Relaxed structures from a DFT study of the reaction O-H* + O-GaEt2* → (O)2GaEt* + C2H6 (later ligand exchange; following O-H* + GaEt3 → O-GaEt2* + C2H6; the grafted Ga is bonded to one O and one OH of the surface) on hydroxylated β-Ga2O3(010), with 5.8 terminal OH and 5.8 bridging OH per nm²

They can include metastable forms and reference structures, such as a clean host or a free molecule. Learned potentials proposed many of the starting structures, and made any amorphous part.

A slab (C4Ga49H41O88), relaxed in r2SCAN+rVV10 with the first 64 atoms held:
182
Lattice="11.595 0 0 -2.9132 11.8541 0 0 0 27.5" pbc="T T F"
H 0.086 2.013 6
H 5.876 2.017 6.003
H 3.481 5.823 6.08
H 9.279 5.826 6.08
H 0.776 6.104 6.14
H 6.575 6.106 6.142
H 3.143 9.469 6.338
H 8.938 9.467 6.337
O 2.661 6.245 6.366
O 8.458 6.245 6.366
O -0.102 5.953 6.536
O 5.697 5.956 6.538
O 2.764 10.25 6.752
O 8.56 10.249 6.75
O -0.211 1.915 6.909
O 5.583 1.913 6.912
H -0.789 7.461 7.334
H 5.008 7.463 7.335
H 4.661 0.448 7.402
H 10.461 0.448 7.402
H -1.98 11.414 7.382
H 3.818 11.414 7.382
H 4.384 3.201 7.571
H 10.173 3.206 7.567
Ga 0.117 4.928 8.009
Ga 5.914 4.929 8.009
Ga 2.827 6.977 7.999
Ga 8.624 6.977 8
O 1.466 0.061 8.066
O 7.262 0.062 8.067
O -1.32 7.886 8.054
O 4.476 7.888 8.054
O 1.3 11.826 8.138
O 7.098 11.827 8.137
O 1.547 3.789 8.156
O 7.344 3.789 8.156
O 4.306 3.982 8.152
O 10.102 3.982 8.155
O 1.374 8.075 8.206
O 7.172 8.075 8.206
Ga 1.709 9.922 8.244
Ga 7.506 9.922 8.244
Ga 1.116 1.959 8.26
Ga 6.912 1.959 8.261
Ga 2.921 4.041 9.534
Ga 8.717 4.042 9.535
Ga 4.236 1.048 9.644
Ga 10.034 1.049 9.644
O 2.686 2.036 9.598
O 8.483 2.036 9.598
O 0.06 5.902 9.586
O 5.857 5.903 9.587
O 2.857 5.961 9.554
O 8.654 5.961 9.554
Ga -0.03 7.827 9.558
Ga 5.768 7.827 9.558
O 0.17 9.834 9.603
O 5.967 9.835 9.604
Ga -1.381 10.825 9.586
Ga 4.416 10.825 9.586
O 2.834 9.941 9.747
O 8.632 9.941 9.747
O 0.026 1.931 9.768
O 5.823 1.93 9.769
O 4.153 3.975 11.045
O 9.948 3.985 11.046
O -1.298 7.879 11.043
O 4.505 7.879 11.039
O 1.542 3.847 11.133
O 7.341 3.85 11.129
Ga -0.034 4.839 11.068
Ga 5.763 4.837 11.07
Ga 2.896 7.005 11.07
Ga 8.691 6.994 11.088
O 1.329 8.016 11.14
O 7.126 8.01 11.14
O 4.276 0.045 11.188
O 10.073 0.045 11.184
Ga 1.331 1.87 11.217
Ga 7.128 1.869 11.22
Ga 1.552 9.99 11.214
Ga 7.348 9.989 11.209
O -1.398 11.814 11.154
O 4.396 11.813 11.158
Ga 2.99 4.038 12.56
Ga 8.78 4.049 12.559
O 0.053 5.912 12.566
O 5.848 5.898 12.573
O 2.81 5.952 12.581
O 8.615 5.965 12.617
Ga -0.141 7.821 12.567
Ga 5.676 7.812 12.564
O 5.89 9.792 12.645
Ga 4.358 1.064 12.73
Ga 10.15 1.065 12.726
O 0.175 1.916 12.737
O 5.97 1.929 12.741
O 2.781 2.06 12.658
O 8.576 2.064 12.654
O 0.089 9.793 12.655
O 2.711 9.943 12.75
O 8.507 9.936 12.738
Ga -1.479 10.81 12.704
Ga 4.326 10.816 12.717
O 4.295 4.015 14.007
O 10.097 4.016 13.985
O 4.384 7.828 14.009
Ga 0.087 4.901 14.083
Ga 5.884 4.902 14.101
Ga 2.802 6.941 14.127
O -1.424 7.831 14.053
O 10.051 0.024 14.237
O 1.632 3.905 14.167
O 7.432 3.91 14.16
Ga 8.594 6.909 14.209
O 1.255 7.944 14.163
O 7.047 7.929 14.185
Ga 7.238 9.948 14.22
Ga 1.453 9.961 14.234
O 4.273 0.033 14.254
Ga 1.411 1.892 14.252
Ga 7.217 1.912 14.255
O -1.416 11.824 14.252
O 4.356 11.844 14.26
Ga 3.202 3.994 15.514
Ga 9.033 4.016 15.514
Ga -0.265 7.837 15.511
Ga 5.483 7.85 15.535
O 5.809 9.701 15.548
O 0.05 1.918 15.641
O 2.788 2.163 15.632
O 8.602 2.182 15.628
O 0.1 5.967 15.612
O 5.9 5.95 15.645
O 0.049 9.684 15.591
O 5.834 1.973 15.653
O 2.834 5.874 15.663
O 8.539 9.912 15.71
Ga 4.222 1.035 15.813
Ga 10.015 1.017 15.802
O 8.696 5.874 15.756
O 2.734 9.912 15.76
Ga -1.4 10.795 15.787
Ga 4.388 10.823 15.806
H -0.068 2.739 16.171
H 5.778 2.751 16.237
H -0.347 5.417 16.309
H 5.414 5.453 16.349
H 3.366 6.414 16.338
H 8.018 10.337 16.436
H 2.198 10.359 16.463
O 10.49 3.981 16.759
O 4.519 4.05 16.879
O 4.308 7.538 16.954
O -1.182 7.69 17.191
H 3.817 8.32 17.225
H 7.021 8.628 17.171
O 7.322 11.83 17.264
O 1.513 11.852 17.279
O 4.572 11.554 17.438
Ga 8.725 6.664 17.513
O -1.236 11.446 17.461
H 0.876 0.055 17.736
H 6.671 0.126 17.733
H 10.236 3.985 17.686
H -1.213 8.536 17.654
H 0.631 11.689 17.661
H 6.449 11.677 17.667
H 4.208 4.007 17.787
H 8.015 3.519 17.93
C 7.385 8.018 17.998
H 6.519 7.483 18.399
H 6.804 4.622 18.568
H 8.741 9.608 18.673
C 7.792 4.194 18.766
C 8.842 5.298 18.951
C 7.949 8.964 19.068
H 9.835 4.888 19.166
H 7.179 9.633 19.461
H 7.698 3.555 19.648
H 8.589 5.867 19.853
H 8.364 8.415 19.918

A slab (C2Ga49H35O88), relaxed in r2SCAN+rVV10 with the first 64 atoms held:
174
Lattice="11.595 0 0 -2.9132 11.8541 0 0 0 27.5" pbc="T T F"
H 0.086 2.013 6
H 5.876 2.017 6.003
H 3.481 5.823 6.08
H 9.279 5.826 6.08
H 0.776 6.104 6.14
H 6.575 6.106 6.142
H 3.143 9.469 6.338
H 8.938 9.467 6.337
O 2.661 6.245 6.366
O 8.458 6.245 6.366
O -0.102 5.953 6.536
O 5.697 5.956 6.538
O 2.764 10.25 6.752
O 8.56 10.249 6.75
O -0.211 1.915 6.909
O 5.583 1.913 6.912
H -0.789 7.461 7.334
H 5.008 7.463 7.335
H 4.661 0.448 7.402
H 10.461 0.448 7.402
H -1.98 11.414 7.382
H 3.818 11.414 7.382
H 4.384 3.201 7.571
H 10.173 3.206 7.567
Ga 0.117 4.928 8.009
Ga 5.914 4.929 8.009
Ga 2.827 6.977 7.999
Ga 8.624 6.977 8
O 1.466 0.061 8.066
O 7.262 0.062 8.067
O -1.32 7.886 8.054
O 4.476 7.888 8.054
O 1.3 11.826 8.138
O 7.098 11.827 8.137
O 1.547 3.789 8.156
O 7.344 3.789 8.156
O 4.306 3.982 8.152
O 10.102 3.982 8.155
O 1.374 8.075 8.206
O 7.172 8.075 8.206
Ga 1.709 9.922 8.244
Ga 7.506 9.922 8.244
Ga 1.116 1.959 8.26
Ga 6.912 1.959 8.261
Ga 2.921 4.041 9.534
Ga 8.717 4.042 9.535
Ga 4.236 1.048 9.644
Ga 10.034 1.049 9.644
O 2.686 2.036 9.598
O 8.483 2.036 9.598
O 0.06 5.902 9.586
O 5.857 5.903 9.587
O 2.857 5.961 9.554
O 8.654 5.961 9.554
Ga -0.03 7.827 9.558
Ga 5.768 7.827 9.558
O 0.17 9.834 9.603
O 5.967 9.835 9.604
Ga -1.381 10.825 9.586
Ga 4.416 10.825 9.586
O 2.834 9.941 9.747
O 8.632 9.941 9.747
O 0.026 1.931 9.768
O 5.823 1.93 9.769
O 9.958 3.994 11.046
O -1.3 7.865 11.036
O 4.51 7.883 11.043
O 7.347 3.849 11.126
O 1.535 3.862 11.138
O 4.145 3.979 11.051
Ga 5.763 4.827 11.061
Ga -0.033 4.873 11.11
Ga 2.9 7.013 11.065
Ga 8.694 6.971 11.108
O 1.325 8.011 11.131
O 7.134 7.999 11.145
O -1.404 11.826 11.149
O 10.075 0.038 11.182
O 4.268 0.053 11.187
Ga 1.318 1.882 11.218
Ga 7.136 1.87 11.21
Ga 1.541 9.994 11.202
Ga 7.357 9.98 11.211
O 4.404 11.81 11.154
O 8.577 2.05 12.637
Ga 8.81 4.034 12.56
Ga 2.96 4.069 12.559
O 0.041 5.91 12.636
O 5.849 5.887 12.565
O 8.622 5.945 12.645
O 2.814 5.979 12.588
Ga -0.14 7.821 12.552
Ga 5.691 7.797 12.562
O 0.094 9.808 12.628
Ga 10.144 1.043 12.729
Ga 4.337 1.096 12.711
O 0.153 1.928 12.745
O 5.964 1.929 12.721
O 2.755 2.088 12.659
O 5.908 9.774 12.651
O 2.718 9.933 12.721
O 8.514 9.941 12.74
Ga -1.473 10.82 12.698
Ga 4.338 10.786 12.691
O 4.256 4.018 14.004
O 10.107 3.975 14.016
O 4.415 7.834 14.022
O -1.433 7.881 14.005
O 7.406 3.869 14.145
Ga 5.862 4.871 14.079
Ga 2.812 6.978 14.13
O 1.27 7.986 14.134
O 10.085 0.004 14.247
O 4.284 0.068 14.23
Ga 1.382 1.935 14.236
Ga 7.193 1.853 14.223
O 1.588 3.953 14.211
Ga 0.033 4.985 14.246
O 7.094 7.909 14.208
Ga 7.265 9.922 14.227
Ga 1.474 10.006 14.197
O 4.361 11.794 14.239
O -1.427 11.852 14.232
Ga 8.644 6.87 14.264
Ga -0.234 7.927 15.445
Ga 8.914 3.936 15.459
Ga 3.159 4.017 15.513
Ga 5.541 7.824 15.529
O 0.082 9.779 15.541
O 5.82 1.969 15.63
O 8.575 2.084 15.56
O 2.758 2.171 15.613
O 5.923 5.915 15.608
O 5.864 9.68 15.578
O 2.827 5.923 15.676
O 2.752 9.894 15.718
Ga 10.017 0.999 15.81
Ga 4.201 1.054 15.798
O 0.073 1.949 15.778
O 8.754 5.81 15.793
O -0.021 6.055 15.759
O 8.558 9.9 15.776
Ga -1.389 10.832 15.774
Ga 4.413 10.779 15.791
H 5.788 2.739 16.223
H 5.449 5.437 16.331
H 3.369 6.419 16.357
H 2.217 10.292 16.442
H 0.645 1.512 16.454
H 8.001 10.371 16.454
H 9.38 8.419 16.726
H -0.783 3.393 16.859
O 4.478 4.045 16.865
O -1.4 7.94 16.945
O 10.014 3.926 16.997
O 4.481 7.506 17.019
Ga -1.394 5.922 17.14
O 1.503 0.034 17.258
O 4.408 0.022 17.266
O 7.312 11.793 17.267
O 4.578 11.5 17.43
H 4.144 8.29 17.461
H 6.693 0.109 17.711
H 6.429 11.645 17.657
H 0.637 11.753 17.699
H 4.18 4.084 17.777
H -2.208 11.71 17.777
H 1.228 6.111 18.675
H 0.441 7.676 18.858
C -0.927 5.992 19.045
C 0.446 6.647 19.223
H -0.937 4.979 19.448
H 9.907 6.565 19.579
H 0.747 6.676 20.274

A slab (C2Ga49H35O88), relaxed in r2SCAN+rVV10 with the first 64 atoms held:
174
Lattice="11.595 0 0 -2.9132 11.8541 0 0 0 27.5" pbc="T T F"
H 0.086 2.013 6
H 5.876 2.017 6.003
H 3.481 5.823 6.08
H 9.279 5.826 6.08
H 0.776 6.104 6.14
H 6.575 6.106 6.142
H 3.143 9.469 6.338
H 8.938 9.467 6.337
O 2.661 6.245 6.366
O 8.458 6.245 6.366
O -0.102 5.953 6.536
O 5.697 5.956 6.538
O 2.764 10.25 6.752
O 8.56 10.249 6.75
O -0.211 1.915 6.909
O 5.583 1.913 6.912
H -0.789 7.461 7.334
H 5.008 7.463 7.335
H 4.661 0.448 7.402
H 10.461 0.448 7.402
H -1.98 11.414 7.382
H 3.818 11.414 7.382
H 4.384 3.201 7.571
H 10.173 3.206 7.567
Ga 0.117 4.928 8.009
Ga 5.914 4.929 8.009
Ga 2.827 6.977 7.999
Ga 8.624 6.977 8
O 1.466 0.061 8.066
O 7.262 0.062 8.067
O -1.32 7.886 8.054
O 4.476 7.888 8.054
O 1.3 11.826 8.138
O 7.098 11.827 8.137
O 1.547 3.789 8.156
O 7.344 3.789 8.156
O 4.306 3.982 8.152
O 10.102 3.982 8.155
O 1.374 8.075 8.206
O 7.172 8.075 8.206
Ga 1.709 9.922 8.244
Ga 7.506 9.922 8.244
Ga 1.116 1.959 8.26
Ga 6.912 1.959 8.261
Ga 2.921 4.041 9.534
Ga 8.717 4.042 9.535
Ga 4.236 1.048 9.644
Ga 10.034 1.049 9.644
O 2.686 2.036 9.598
O 8.483 2.036 9.598
O 0.06 5.902 9.586
O 5.857 5.903 9.587
O 2.857 5.961 9.554
O 8.654 5.961 9.554
Ga -0.03 7.827 9.558
Ga 5.768 7.827 9.558
O 0.17 9.834 9.603
O 5.967 9.835 9.604
Ga -1.381 10.825 9.586
Ga 4.416 10.825 9.586
O 2.834 9.941 9.747
O 8.632 9.941 9.747
O 0.026 1.931 9.768
O 5.823 1.93 9.769
O 9.959 3.995 11.044
O -1.3 7.864 11.036
O 4.511 7.883 11.042
O 7.347 3.849 11.125
O 1.534 3.863 11.139
O 4.145 3.979 11.051
Ga 5.764 4.828 11.062
Ga -0.033 4.876 11.116
Ga 2.9 7.014 11.063
Ga 8.693 6.974 11.104
O 1.324 8.011 11.132
O 7.134 8.001 11.144
O -1.404 11.826 11.148
O 10.075 0.038 11.183
O 4.267 0.053 11.187
Ga 1.316 1.883 11.217
Ga 7.136 1.869 11.21
Ga 1.541 9.993 11.202
Ga 7.355 9.981 11.211
O 4.403 11.81 11.154
O 8.578 2.048 12.637
Ga 8.809 4.034 12.557
Ga 2.96 4.071 12.557
O 0.041 5.91 12.646
O 5.849 5.887 12.566
O 8.621 5.946 12.637
O 2.814 5.979 12.586
Ga -0.141 7.82 12.555
Ga 5.691 7.798 12.562
O 0.094 9.806 12.627
Ga 10.144 1.042 12.731
Ga 4.336 1.097 12.71
O 0.153 1.928 12.744
O 5.963 1.929 12.72
O 2.754 2.091 12.658
O 5.907 9.777 12.651
O 2.717 9.933 12.721
O 8.514 9.941 12.741
Ga -1.473 10.819 12.696
Ga 4.337 10.787 12.692
O 4.254 4.02 14.003
O 10.108 3.975 14.008
O 4.412 7.837 14.021
O -1.432 7.879 14.011
O 7.405 3.866 14.141
Ga 5.862 4.87 14.079
Ga 2.814 6.977 14.128
O 1.27 7.981 14.139
O 1.487 -0.001 14.228
O 4.285 0.068 14.228
Ga 1.384 1.936 14.233
Ga 7.193 1.854 14.223
O 1.582 3.957 14.218
Ga 8.638 6.876 14.249
O 7.088 7.912 14.202
Ga 7.266 9.923 14.229
Ga 1.473 10.006 14.197
O 4.361 11.796 14.239
O 10.087 0.005 14.252
Ga 0.026 4.992 14.265
Ga -0.228 7.923 15.448
Ga 8.921 3.933 15.454
Ga 3.155 4.017 15.511
Ga 5.537 7.825 15.528
O 0.08 9.779 15.535
O 5.821 1.969 15.632
O 8.576 2.085 15.564
O 2.76 2.169 15.611
O 5.912 5.917 15.606
O 5.864 9.681 15.58
O 2.821 5.924 15.676
O 2.752 9.898 15.719
Ga 10.019 1 15.817
Ga 4.202 1.052 15.797
O 0.079 1.944 15.774
O 8.723 5.807 15.768
O -0.051 6.053 15.792
O 8.564 9.894 15.782
Ga -1.388 10.835 15.769
Ga 4.413 10.781 15.791
H 5.779 2.746 16.217
H 5.441 5.44 16.33
H 3.364 6.42 16.357
H 2.216 10.301 16.441
H 0.651 1.517 16.455
H 8.006 10.369 16.456
H -0.72 3.417 16.754
H 9.437 8.455 16.812
O 4.477 4.043 16.862
O 10.075 3.926 16.958
O 4.476 7.511 17.018
O -1.352 7.941 16.97
Ga 10.104 5.941 17.147
O 1.51 0.026 17.261
O 4.408 0.018 17.263
O 7.317 11.79 17.269
O 4.584 11.502 17.429
H 4.142 8.296 17.46
H 6.703 0.119 17.709
H 6.435 11.641 17.66
H 0.635 11.744 17.692
H 4.178 4.053 17.775
H -2.201 11.705 17.779
C 9.895 5.886 19.099
H 9.28 5.007 19.306
H 8.328 7.385 19.323
H -0.715 5.662 19.522
H -1.646 8.008 19.579
C 9.309 7.141 19.738
H 9.18 7.016 20.817

A slab (C2Ga49H35O88), relaxed in r2SCAN+rVV10 with the first 64 atoms held:
174
Lattice="11.595 0 0 -2.9132 11.8541 0 0 0 27.5" pbc="T T F"
H 0.086 2.013 6
H 5.876 2.017 6.003
H 3.481 5.823 6.08
H 9.279 5.826 6.08
H 0.776 6.104 6.14
H 6.575 6.106 6.142
H 3.143 9.469 6.338
H 8.938 9.467 6.337
O 2.661 6.245 6.366
O 8.458 6.245 6.366
O -0.102 5.953 6.536
O 5.697 5.956 6.538
O 2.764 10.25 6.752
O 8.56 10.249 6.75
O -0.211 1.915 6.909
O 5.583 1.913 6.912
H -0.789 7.461 7.334
H 5.008 7.463 7.335
H 4.661 0.448 7.402
H 10.461 0.448 7.402
H -1.98 11.414 7.382
H 3.818 11.414 7.382
H 4.384 3.201 7.571
H 10.173 3.206 7.567
Ga 0.117 4.928 8.009
Ga 5.914 4.929 8.009
Ga 2.827 6.977 7.999
Ga 8.624 6.977 8
O 1.466 0.061 8.066
O 7.262 0.062 8.067
O -1.32 7.886 8.054
O 4.476 7.888 8.054
O 1.3 11.826 8.138
O 7.098 11.827 8.137
O 1.547 3.789 8.156
O 7.344 3.789 8.156
O 4.306 3.982 8.152
O 10.102 3.982 8.155
O 1.374 8.075 8.206
O 7.172 8.075 8.206
Ga 1.709 9.922 8.244
Ga 7.506 9.922 8.244
Ga 1.116 1.959 8.26
Ga 6.912 1.959 8.261
Ga 2.921 4.041 9.534
Ga 8.717 4.042 9.535
Ga 4.236 1.048 9.644
Ga 10.034 1.049 9.644
O 2.686 2.036 9.598
O 8.483 2.036 9.598
O 0.06 5.902 9.586
O 5.857 5.903 9.587
O 2.857 5.961 9.554
O 8.654 5.961 9.554
Ga -0.03 7.827 9.558
Ga 5.768 7.827 9.558
O 0.17 9.834 9.603
O 5.967 9.835 9.604
Ga -1.381 10.825 9.586
Ga 4.416 10.825 9.586
O 2.834 9.941 9.747
O 8.632 9.941 9.747
O 0.026 1.931 9.768
O 5.823 1.93 9.769
O 9.959 3.995 11.044
O -1.299 7.865 11.037
O 4.51 7.883 11.043
O 7.347 3.849 11.125
O 1.534 3.864 11.139
O 4.145 3.98 11.051
Ga 5.764 4.828 11.062
Ga -0.033 4.877 11.117
Ga 2.9 7.014 11.064
Ga 8.693 6.975 11.102
O 1.324 8.01 11.132
O 7.133 8.001 11.144
O -1.404 11.827 11.148
O 10.076 0.038 11.182
O 4.267 0.053 11.187
Ga 1.317 1.883 11.217
Ga 7.136 1.869 11.209
Ga 1.541 9.993 11.202
Ga 7.355 9.981 11.211
O 4.402 11.81 11.154
O 8.577 2.048 12.636
Ga 8.808 4.034 12.555
Ga 2.96 4.071 12.558
O 0.041 5.91 12.648
O 5.848 5.888 12.566
O 8.622 5.946 12.634
O 2.814 5.98 12.587
Ga -0.142 7.82 12.556
Ga 5.691 7.798 12.563
O 0.094 9.805 12.628
Ga 10.145 1.043 12.73
Ga 4.335 1.097 12.711
O 0.153 1.927 12.744
O 5.963 1.928 12.719
O 2.754 2.091 12.659
O 5.907 9.777 12.651
O 2.717 9.932 12.721
O 8.515 9.941 12.741
Ga -1.473 10.82 12.696
Ga 4.336 10.786 12.692
O 4.254 4.02 14.003
O 10.109 3.973 14.007
O 4.413 7.837 14.022
O -1.431 7.879 14.014
O 7.405 3.865 14.138
Ga 5.862 4.87 14.079
Ga 2.814 6.978 14.13
O 1.269 7.981 14.142
O 1.486 0 14.228
O 4.285 0.068 14.229
Ga 1.383 1.937 14.234
Ga 7.191 1.853 14.222
O 1.582 3.958 14.22
Ga 8.638 6.876 14.246
O 7.088 7.913 14.2
Ga 7.265 9.924 14.228
Ga 1.473 10.006 14.198
O 4.36 11.794 14.239
O 10.087 0.005 14.25
Ga 0.026 4.991 14.266
Ga 8.918 3.931 15.45
Ga 3.158 4.017 15.514
Ga 5.541 7.825 15.529
Ga -0.229 7.925 15.454
O 0.08 9.781 15.536
O 5.82 1.969 15.631
O 8.573 2.084 15.561
O 2.76 2.17 15.612
O 5.917 5.917 15.605
O 5.865 9.681 15.58
O 2.823 5.924 15.679
O 2.752 9.897 15.719
Ga 10.017 1 15.815
Ga 4.202 1.053 15.797
O 0.077 1.943 15.773
O 8.726 5.806 15.759
O -0.049 6.052 15.796
O 8.563 9.894 15.781
Ga -1.388 10.836 15.769
Ga 4.413 10.779 15.791
H 5.781 2.744 16.218
H 5.451 5.439 16.332
H 3.366 6.419 16.359
H 2.216 10.298 16.442
H 0.649 1.512 16.453
H 8.005 10.369 16.455
H -0.729 3.41 16.759
H 9.433 8.449 16.805
O 4.482 4.043 16.861
O 10.066 3.921 16.956
O 4.485 7.509 17.022
O -1.353 7.944 16.978
Ga 10.107 5.937 17.14
O 1.507 0.033 17.257
O 4.409 0.019 17.264
O 7.314 11.791 17.269
O 4.582 11.501 17.43
H 4.158 8.294 17.47
H 6.701 0.116 17.71
H 6.431 11.643 17.658
H 0.637 11.747 17.694
H 4.19 4.068 17.776
H -2.203 11.71 17.777
H 7.844 4.807 18.79
H 7.641 6.556 18.771
C 9.713 5.905 19.059
C 8.2 5.74 19.238
H 10.241 5.071 19.525
H -1.537 6.831 19.52
H 7.917 5.719 20.295

A slab (C2Ga49H35O88), relaxed in r2SCAN+rVV10 with the first 64 atoms held:
174
Lattice="11.595 0 0 -2.9132 11.8541 0 0 0 27.5" pbc="T T F"
H 0.086 2.013 6
H 5.876 2.017 6.003
H 3.481 5.823 6.08
H 9.279 5.826 6.08
H 0.776 6.104 6.14
H 6.575 6.106 6.142
H 3.143 9.469 6.338
H 8.938 9.467 6.337
O 2.661 6.245 6.366
O 8.458 6.245 6.366
O -0.102 5.953 6.536
O 5.697 5.956 6.538
O 2.764 10.25 6.752
O 8.56 10.249 6.75
O -0.211 1.915 6.909
O 5.583 1.913 6.912
H -0.789 7.461 7.334
H 5.008 7.463 7.335
H 4.661 0.448 7.402
H 10.461 0.448 7.402
H -1.98 11.414 7.382
H 3.818 11.414 7.382
H 4.384 3.201 7.571
H 10.173 3.206 7.567
Ga 0.117 4.928 8.009
Ga 5.914 4.929 8.009
Ga 2.827 6.977 7.999
Ga 8.624 6.977 8
O 1.466 0.061 8.066
O 7.262 0.062 8.067
O -1.32 7.886 8.054
O 4.476 7.888 8.054
O 1.3 11.826 8.138
O 7.098 11.827 8.137
O 1.547 3.789 8.156
O 7.344 3.789 8.156
O 4.306 3.982 8.152
O 10.102 3.982 8.155
O 1.374 8.075 8.206
O 7.172 8.075 8.206
Ga 1.709 9.922 8.244
Ga 7.506 9.922 8.244
Ga 1.116 1.959 8.26
Ga 6.912 1.959 8.261
Ga 2.921 4.041 9.534
Ga 8.717 4.042 9.535
Ga 4.236 1.048 9.644
Ga 10.034 1.049 9.644
O 2.686 2.036 9.598
O 8.483 2.036 9.598
O 0.06 5.902 9.586
O 5.857 5.903 9.587
O 2.857 5.961 9.554
O 8.654 5.961 9.554
Ga -0.03 7.827 9.558
Ga 5.768 7.827 9.558
O 0.17 9.834 9.603
O 5.967 9.835 9.604
Ga -1.381 10.825 9.586
Ga 4.416 10.825 9.586
O 2.834 9.941 9.747
O 8.632 9.941 9.747
O 0.026 1.931 9.768
O 5.823 1.93 9.769
O 9.956 3.997 11.045
O -1.3 7.863 11.041
O 4.509 7.883 11.042
O 1.535 3.862 11.137
O 7.346 3.851 11.125
O 4.145 3.975 11.05
Ga 5.76 4.827 11.06
Ga -0.032 4.872 11.11
Ga 2.899 7.014 11.064
Ga 8.692 6.976 11.104
O 1.324 8.01 11.133
O 7.132 8.002 11.142
O 10.072 0.04 11.182
O 4.268 0.053 11.187
Ga 1.319 1.878 11.217
Ga 7.136 1.869 11.212
Ga 1.541 9.992 11.202
Ga 7.355 9.984 11.211
O -1.4 11.822 11.151
O 4.402 11.811 11.155
O 8.572 2.055 12.644
Ga 8.797 4.043 12.551
Ga 2.959 4.063 12.557
O 0.041 5.908 12.638
O 5.847 5.889 12.562
O 2.815 5.972 12.583
O 8.621 5.957 12.644
Ga -0.143 7.819 12.56
Ga 5.692 7.8 12.561
O 0.093 9.801 12.626
Ga 4.335 1.096 12.712
Ga 10.146 1.056 12.724
O 0.16 1.924 12.732
O 5.96 1.933 12.72
O 2.755 2.089 12.664
O 5.905 9.776 12.651
O 2.719 9.934 12.721
O 8.517 9.935 12.737
Ga -1.473 10.819 12.704
Ga 4.338 10.792 12.697
O 4.251 4.026 14.006
O 10.091 3.984 14.006
O 4.416 7.829 14.023
O -1.413 7.868 14.044
O 7.396 3.876 14.139
Ga 5.855 4.882 14.08
Ga 2.824 6.961 14.127
O 1.283 7.966 14.136
O 10.057 0.004 14.231
O 4.278 0.067 14.228
Ga 1.381 1.922 14.249
Ga 7.172 1.859 14.231
O 1.58 3.952 14.225
Ga 0.024 4.981 14.245
O 7.084 7.909 14.2
Ga 7.265 9.926 14.227
Ga 1.475 10.006 14.193
O -1.44 11.849 14.244
O 4.351 11.801 14.247
Ga 8.643 6.892 14.259
Ga 8.906 3.935 15.436
Ga 3.157 4.009 15.516
Ga 5.54 7.83 15.531
Ga -0.175 7.912 15.457
O 0.083 9.771 15.507
O 0.008 1.925 15.639
O 5.793 1.979 15.624
O 8.537 2.103 15.599
O 2.753 2.167 15.63
O 5.922 5.919 15.614
O 5.859 9.685 15.583
O 2.819 5.918 15.683
O 2.749 9.888 15.719
O 8.556 9.891 15.729
Ga 4.187 1.037 15.806
Ga 9.987 0.988 15.791
O 8.746 5.807 15.779
O -0.072 6.017 15.779
Ga -1.394 10.816 15.776
Ga 4.405 10.779 15.798
H -0.068 2.723 16.19
H 5.744 2.757 16.208
H 5.443 5.442 16.334
H 3.367 6.414 16.359
H 2.212 10.306 16.433
H 8.025 10.292 16.455
O 10.185 3.865 16.904
O 4.483 4.052 16.866
O 4.477 7.511 17.02
Ga 10.118 5.934 17.147
O -1.055 7.857 17.115
O 4.428 0.003 17.267
O 10.213 0.013 17.293
H 4.12 8.3 17.439
O 4.546 11.512 17.434
O -1.248 11.443 17.458
H -1.459 8.604 17.562
H 0.851 0.021 17.745
H 6.628 0.066 17.708
H 9.857 3.428 17.698
H 0.643 11.677 17.663
H 6.422 11.688 17.677
H 4.182 4.046 17.778
H 8.809 5.087 19.11
C 9.688 5.739 19.059
H 8.61 7.61 19.362
H -1.091 5.181 19.53
C 9.424 7.038 19.815
H -1.287 7.677 19.829
H 9.142 6.85 20.854
